Relaxed structures: amorphous C82Si18 at 2.303 g/cm³

A learned potential made each cell by melting and quenching, and DFT then relaxed it at 0 K.

A cell of the glass, at a fixed density (C82Si18), relaxed in r2SCAN+rVV10:
100
Lattice="10.2429 0 0 0 10.2429 0 0 0 10.2429" pbc="T T T"
Si 5.619 3.179 0.002
Si 4.166 9.826 0.041
C 2.632 0.677 0.16
C 8.324 7.001 0.198
C 8.047 1.456 0.381
C 8.949 2.524 0.407
C 3 5.802 0.523
Si 3.95 7.49 0.5
C 0.519 5.061 0.639
C 1.652 5.528 0.705
C 5.883 4.859 0.944
C 9.425 4.934 0.985
Si 9.904 9.27 0.961
C 8.682 3.783 1.076
Si 6.364 1.303 1.254
C 8.884 6.331 1.265
C 5.455 9.934 1.334
Si 2.022 1.102 1.844
Si 4.125 5.01 1.874
C 0.284 0.546 1.977
Si 7.337 4.364 2.245
C 4.856 7.689 2.164
C 5.557 9.007 2.405
C 9.245 7.06 2.501
C 9.653 8.379 2.495
C 3.277 3.625 2.711
C 2.17 2.703 2.755
C 4.677 6.557 2.933
C 6.475 1.678 3.031
C 2.997 0.24 3.254
C 0.07 0.337 3.345
C 6.893 2.948 3.398
C 6.271 9.399 3.649
C 8.334 5.191 3.735
C 9.098 6.391 3.742
C 9.94 9.172 3.651
C 6.602 0.552 3.907
C 1.373 2.534 3.979
C 0.371 1.454 4.306
C 5.136 6.351 4.29
C 3.352 0.144 4.436
Si 3.576 3.839 4.475
C 7.436 3.19 4.687
C 8.327 4.316 4.801
C 10.145 8.42 4.81
C 6.52 8.53 4.761
C 9.719 7.042 4.852
C 4.713 5.189 4.957
C 6.042 7.205 4.97
C 1.869 3.345 5.055
C 7.19 0.871 5.154
C 9.938 1.589 5.527
C 7.372 2.178 5.652
C 4.283 2.614 5.705
C 9.301 4.209 5.904
C 0.765 8.631 5.946
C 7.941 10.168 5.925
Si 3.686 0.939 6.024
C 7.301 8.89 6.002
C 5.33 4.761 6.146
C 0.007 6.52 6.069
C 6.532 6.783 6.234
C 9.177 0.528 6.313
C 10.111 2.875 6.309
C 1.281 3.427 6.296
C 4.927 3.419 6.586
C 10.178 5.205 6.607
C 0.992 7.368 6.562
C 6.271 5.546 6.793
C 7.234 7.811 6.934
C 0.98 9.604 6.911
C 1.338 4.724 6.988
C 10.162 0.156 7.322
C 9.042 4.484 7.409
C 2.097 7.033 7.421
Si 7.762 2.149 7.531
C 2.297 5.581 7.594
C 2.949 0.546 7.66
C 9.454 3.037 7.716
C 2.93 8.151 7.76
C 2.132 9.463 7.848
C 4.368 8.359 7.912
C 5.172 3.252 8.003
Si 4.82 10.21 7.997
Si 7.407 4.999 8.126
C 5.351 7.547 8.455
C 6.918 7.776 8.482
C 6.497 3.339 8.55
C 10.081 0.517 8.751
Si 2.606 1.955 9
C 4.081 3.316 9.039
Si 3.509 5.183 8.994
Si 8.179 0.443 9.073
Si 0.104 2.354 9.207
C 7.656 8.904 9.225
C 4.981 6.394 9.269
C 7.338 6.46 9.443
Si 1.294 9.779 9.589
C 6.058 5.887 10.078
C 8.446 8.44 10.241

A cell of the glass, at a fixed density (C82Si18), relaxed in r2SCAN+rVV10:
100
Lattice="10.2429 0 0 0 10.2429 0 0 0 10.2429" pbc="T T T"
C 9.01 2.499 0.122
C 8.027 4.942 0.108
C 7.163 8.004 0.203
C 5.478 9.959 0.216
C 0.084 2.115 0.322
C 8.764 6.132 0.321
C 5.495 1.133 0.364
C 6.733 1.848 0.401
C 4.35 1.851 0.697
C 2.889 1.436 0.797
C 1.709 6.746 0.815
Si 4.62 7.449 0.886
C 4.497 9.277 0.884
C 8.289 3.578 0.994
C 6.886 2.989 1.149
Si 10.124 9.264 1.186
C 2.255 2.675 1.292
C 4.486 3.152 1.282
C 6.409 7.427 1.269
C 0.835 2.747 1.387
C 3.193 3.693 1.511
Si 10.206 6.378 1.459
C 8.608 0.053 1.558
C 5.763 3.637 1.695
Si 3.122 10.047 1.847
Si 2.635 5.395 1.941
Si 2.366 7.88 2.232
C 8.925 3.358 2.422
C 3.839 6.72 2.403
C 0.158 3.205 2.596
C 6.753 7.303 2.577
C 9.98 7.963 2.579
C 8.158 0.185 2.751
C 5.991 4.537 2.804
Si 0.706 4.995 3.146
Si 5.353 6.27 3.312
C 8.089 3.21 3.51
C 1.017 8.17 3.498
C 7.024 4.192 3.632
Si 8.316 7.595 3.595
C 8.042 0.115 4.075
Si 1.04 2.045 4.07
Si 1.964 9.885 4.108
C 2.331 3.213 4.603
Si 0.981 6.786 4.72
C 8.554 2.529 4.764
C 8.057 9.025 4.826
Si 7.571 5.489 4.854
C 8.554 1.14 4.956
C 2.861 4.274 4.99
C 3.451 5.499 5.298
C 2.774 6.769 5.298
C 4.967 7.609 5.293
C 3.599 7.992 5.373
C 3.152 9.447 5.504
Si 5.28 5.855 5.627
C 9.077 3.321 5.835
Si 6.366 8.624 5.78
C 8.876 4.729 5.886
C 9.165 9.292 5.883
C 9.323 0.469 5.995
C 9.87 6.958 6.026
C 4.039 0.143 6.301
C 5.375 10 6.462
C 9.77 5.581 6.579
C 9.764 8.233 6.629
C 0.066 1.276 6.652
C 10.062 2.695 6.653
C 3.702 1.398 7.129
C 0.682 3.557 7.331
C 0.547 4.962 7.296
C 1.227 0.868 7.442
C 2.374 1.841 7.457
C 6.706 8.074 7.55
C 6.151 0.166 7.598
C 4.839 2.188 7.619
C 1.999 3.202 7.727
C 6.064 1.518 7.915
C 1.686 5.548 7.953
C 2.663 4.427 8.112
C 6.511 6.924 8.145
C 5.012 3.52 8.177
Si 0.356 8.397 8.334
C 6.63 9.3 8.311
C 4.047 4.552 8.366
C 1.247 10.063 8.401
C 1.571 6.804 8.579
C 6.965 2.317 8.651
C 6.367 3.625 8.77
C 4.577 5.76 8.919
C 6.078 5.911 8.864
C 6.897 4.792 9.401
C 7.929 1.714 9.643
C 3.813 6.635 9.679
C 2.382 6.783 9.765
C 9.395 8.583 9.75
C 6.642 9.26 9.808
Si 8.242 10.156 9.999
Si 1.31 0.634 10.084
C 8.413 7.502 10.145

A cell of the glass, at a fixed density (C82Si18), relaxed in r2SCAN+rVV10:
100
Lattice="10.2429 0 0 0 10.2429 0 0 0 10.2429" pbc="T T T"
C 0.363 0.423 -0.001
C 2.578 1.347 0.051
C 1.874 0.02 0.155
C 9.358 5.136 0.158
C 9.353 9.942 0.299
C 3.864 1.752 0.417
C 5.034 5.927 0.437
C 0.512 7.234 0.418
C 4.916 0.746 0.46
C 4.174 3.133 0.527
C 8.29 2.541 0.779
C 2.461 9.178 1.197
C 5.43 3.616 1.25
Si 8.114 0.642 1.449
C 4.972 9.971 1.448
C 8.981 4.949 1.476
C 5.158 5.084 1.577
C 0.437 7.711 1.732
C 8.605 3.542 1.94
C 3.811 9.268 1.927
C 1.311 8.795 2.12
C 6.298 10.04 2.18
C 8.762 6.088 2.42
C 9.496 7.392 2.529
C 5.655 3.091 2.725
C 4.709 5.274 2.908
C 8.924 0.788 3.141
C 3.985 8.497 3.076
C 0.986 9.699 3.114
Si 9.748 2.622 3.208
C 6.455 8.967 3.243
Si 7.306 3.938 3.264
C 8.996 8.49 3.258
Si 6.061 1.337 3.417
C 7.86 5.679 3.394
Si 1.731 3.036 3.473
C 4.754 3.988 3.562
C 9.8 9.738 3.616
C 7.587 8.407 3.709
Si 2.186 0.774 3.9
Si 4.153 6.844 3.885
C 5.166 8.541 3.929
C 7.838 1.088 4.134
C 7.645 6.195 4.705
C 9.226 3.436 4.827
Si 4.294 1.107 4.894
C 7.49 7.522 4.883
C 7.787 3.737 5.108
Si 4.131 3.487 5.276
C 1.323 3.655 5.257
C 8.138 0.921 5.467
Si 9.758 10.229 5.563
C 10.178 3.87 5.713
C 7.538 5.143 5.756
Si 4.903 9.306 5.797
C 2.442 4.041 5.945
C 7.059 2.941 6.12
Si 3.087 6.931 6.074
Si 1.643 0.699 6.173
C 7.491 8.155 6.188
C 7.363 1.659 6.475
Si 5.919 4.337 6.613
C 6.597 9.062 6.636
C 9.849 8.755 6.66
C 2.062 9.214 6.737
C 8.803 7.843 6.797
C 3.46 8.618 6.918
C 9.683 4.361 7.023
C 8.419 5.245 7.076
C 0.892 8.492 7.228
C 2.44 4.562 7.284
C 9.013 6.59 7.422
C 3.181 5.745 7.519
C 6.893 1.126 7.707
C 6.74 9.936 7.82
C 0.134 4.122 8.213
C 1.551 4.117 8.311
C 0.74 7.667 8.397
Si 6.989 4.99 8.541
C 9.908 6.768 8.497
C 3.623 6.285 8.725
Si 3.825 8.151 8.803
C 6.354 1.776 8.882
C 6.122 9.675 9.023
C 5.508 8.46 9.397
C 2.174 3.633 9.525
C 9.673 4.018 9.554
C 5.836 0.722 9.658
Si 6.473 6.968 9.719
C 1.292 7.875 9.68
C 4.003 5.45 9.832
C 0.327 1.796 9.936
C 1.68 2.345 9.901
Si 6.783 3.19 10.026
C 9.587 6.547 9.962
C 2.385 8.811 9.969
C 9.477 2.711 10.053
C 3.415 4.088 10.056
C 8.289 7.568 10.096
C 8.743 8.808 10.212

A cell of the glass, at a fixed density (C82Si18), relaxed in r2SCAN+rVV10:
100
Lattice="10.2429 0 0 0 10.2429 0 0 0 10.2429" pbc="T T T"
C 2.59 3.673 0.284
C 1.593 5.862 0.319
C 0.13 7.969 0.428
C 6.909 1.103 0.529
C 4.131 7.743 0.533
C 6.88 3.653 0.644
C 6.266 2.394 0.683
C 1.38 7.293 0.702
C 2.7 4.958 0.842
C 4.788 2.416 0.898
C 8.027 9.365 1.01
C 4.718 8.92 1.329
C 4.075 10.12 1.287
Si 9.223 1.063 1.396
C 8.038 4.282 1.42
C 7.375 0.269 1.604
Si 7.961 6.135 1.564
Si 9.634 8.965 1.832
C 3.768 5.304 1.861
C 3.924 6.777 1.877
C 4.342 2.097 2.251
C 8.928 3.757 2.429
C 3.952 0.799 2.485
Si 2.071 7.399 2.463
C 5.369 8.541 2.53
C 9.031 2.363 2.702
C 4.893 7.293 2.856
C 4.501 4.549 2.986
C 7.055 0.132 3.053
C 4.525 3.115 3.246
C 0.792 6.345 3.354
Si 9.169 7.17 3.363
C 6.173 9.331 3.413
Si 9.985 4.862 3.682
C 1.956 8.747 3.776
C 3.557 0.522 3.873
C 8.849 1.74 3.968
C 7.85 0.664 4.074
C 5.219 5.246 4.086
C 5.252 6.669 4.062
C 2.574 9.842 4.367
C 4.866 2.547 4.516
C 6.171 8.878 4.743
Si 0.931 7.585 4.767
C 4.118 1.393 4.878
C 5.732 7.554 5.037
C 5.967 4.541 5.115
C 9.43 1.946 5.23
C 0.505 4.143 5.233
C 7.762 0.257 5.45
C 5.758 3.19 5.417
C 0.233 2.845 5.659
C 6.903 9.455 5.819
C 6.957 4.962 6.095
C 8.745 1.055 6.169
Si 1.626 5.387 6.23
Si 2.319 0.075 6.26
C 3.736 1.324 6.292
C 6.242 7.302 6.315
C 1.361 7.149 6.429
C 6.609 2.782 6.553
C 7.016 6.224 6.643
C 7.516 3.902 6.868
Si 1.067 1.941 7.069
C 3.074 4.897 7.129
C 6.685 8.531 7.056
C 6.421 1.687 7.449
Si 3.047 3.101 7.393
Si 2.536 8.273 7.41
C 8.703 1.276 7.529
C 7.941 6.58 7.639
Si 4.73 1.292 7.923
C 8.602 4.215 7.914
C 7.808 7.961 7.933
C 7.433 1.12 8.199
C 9.793 1.939 8.241
C 8.781 5.631 8.239
Si 4.931 8.566 8.183
Si 4.182 5.631 8.379
C 9.555 3.382 8.592
C 4.28 2.919 8.831
C 4.366 10.1 8.967
C 5.093 4.19 9.052
C 9.738 6.189 9.149
C 8.471 8.396 9.075
C 7.299 0.495 9.518
C 0.352 3.958 9.458
C 4.93 7.149 9.469
Si 0.095 0.655 9.612
C 9.522 7.532 9.604
C 0.518 5.348 9.726
Si 2.546 8.56 9.861
C 7.981 9.512 9.859
C 1.518 1.727 9.979
C 1.405 3.166 9.979
C 6.042 4.531 10.035
C 2.802 1.373 10.132
C 3.412 0.057 10.192
C 3.683 2.619 10.222
Si 6.368 6.306 10.226

A cell of the glass, at a fixed density (C82Si18), relaxed in r2SCAN+rVV10:
100
Lattice="10.2429 0 0 0 10.2429 0 0 0 10.2429" pbc="T T T"
C 3.169 2.307 0.078
Si 2.996 0.381 0.189
C 8.881 3.949 0.392
C 4.529 2.7 0.631
C 7.533 3.48 0.603
C 7.878 9.533 0.621
Si 1.525 2.94 0.759
C 6.283 6.701 0.881
C 3.739 6.825 0.855
Si 8.959 7.159 0.994
C 8.97 9.177 1.24
C 0.477 6.561 1.459
C 4.991 6.566 1.474
Si 10.135 1.42 1.595
C 9.578 4.367 1.553
C 0.472 5.226 1.649
C 7.328 6.668 1.843
C 4.758 3.171 1.934
Si 2.204 7.171 1.856
Si 1.826 9.45 1.863
C 10.181 9.747 1.878
C 7.216 3.504 2.031
Si 2.183 4.378 2.485
C 6.038 3.238 2.666
C 5.21 6.382 2.826
C 3.755 3.419 2.883
Si 8.641 4.149 3.126
C 6.618 6.493 3.15
C 2.71 6.106 3.297
C 0.642 9.586 3.303
C 10.165 1.721 3.463
C 4.133 6.284 3.69
C 9.404 2.707 4.105
C 5.76 3.247 4.114
C 4.335 3.265 4.163
Si 1.032 3.477 4.155
C 0.502 0.547 4.269
C 6.921 6.489 4.544
C 9.099 5.358 4.63
Si 0.506 8.184 4.597
Si 1.653 6.205 4.866
C 1.866 0.91 4.986
C 4.43 6.538 5.005
C 0.261 4.938 5.172
C 8.26 6.308 5.189
C 9.674 0.202 5.323
C 2.076 2.336 5.256
C 3.575 2.873 5.36
C 6.496 3.067 5.406
C 5.792 6.572 5.434
C 2.817 0.101 5.561
C 9.072 2.634 5.571
C 9.47 9.09 5.585
C 8.885 1.183 5.932
C 3.25 6.774 5.857
Si 2.413 8.575 5.939
C 7.832 3.376 6.001
C 4.469 1.849 6.107
C 5.802 2.256 6.337
C 3.924 0.598 6.403
C 3.006 3.814 6.426
C 8.482 8.612 6.446
Si 0.131 3.718 6.624
C 8.443 7.046 6.585
C 1.859 2.836 6.744
C 7.85 0.755 6.756
C 6.009 6.641 6.849
C 7.618 9.608 7.035
C 3.554 6.227 7.217
C 6.748 1.665 7.411
C 3.378 4.745 7.388
C 7.236 6.797 7.443
C 7.956 3.646 7.477
C 4.893 6.619 7.703
C 2.51 8.88 7.761
Si 4.321 9.605 7.85
C 2.229 1.988 7.942
C 9.182 4.32 7.982
Si 9.592 6.213 8.017
C 6.46 9.545 7.985
C 6.142 0.69 8.253
C 7.203 2.841 8.308
C 1.086 6.072 8.442
Si 1.65 0.201 8.509
Si 2.458 7.189 8.461
C 2.864 4.248 8.626
C 2.877 2.755 8.896
C 1.587 4.805 8.883
C 7.405 6.903 8.87
C 4.972 6.867 9.055
C 5.366 1.036 9.314
C 9.618 3.965 9.402
C 8.666 6.898 9.427
C 0.727 3.942 9.637
C 6.811 2.93 9.738
C 3.743 6.954 9.742
C 6.245 7.067 9.719
Si 6.358 9.081 9.806
C 4.66 10.03 9.796
C 5.545 2.277 9.986
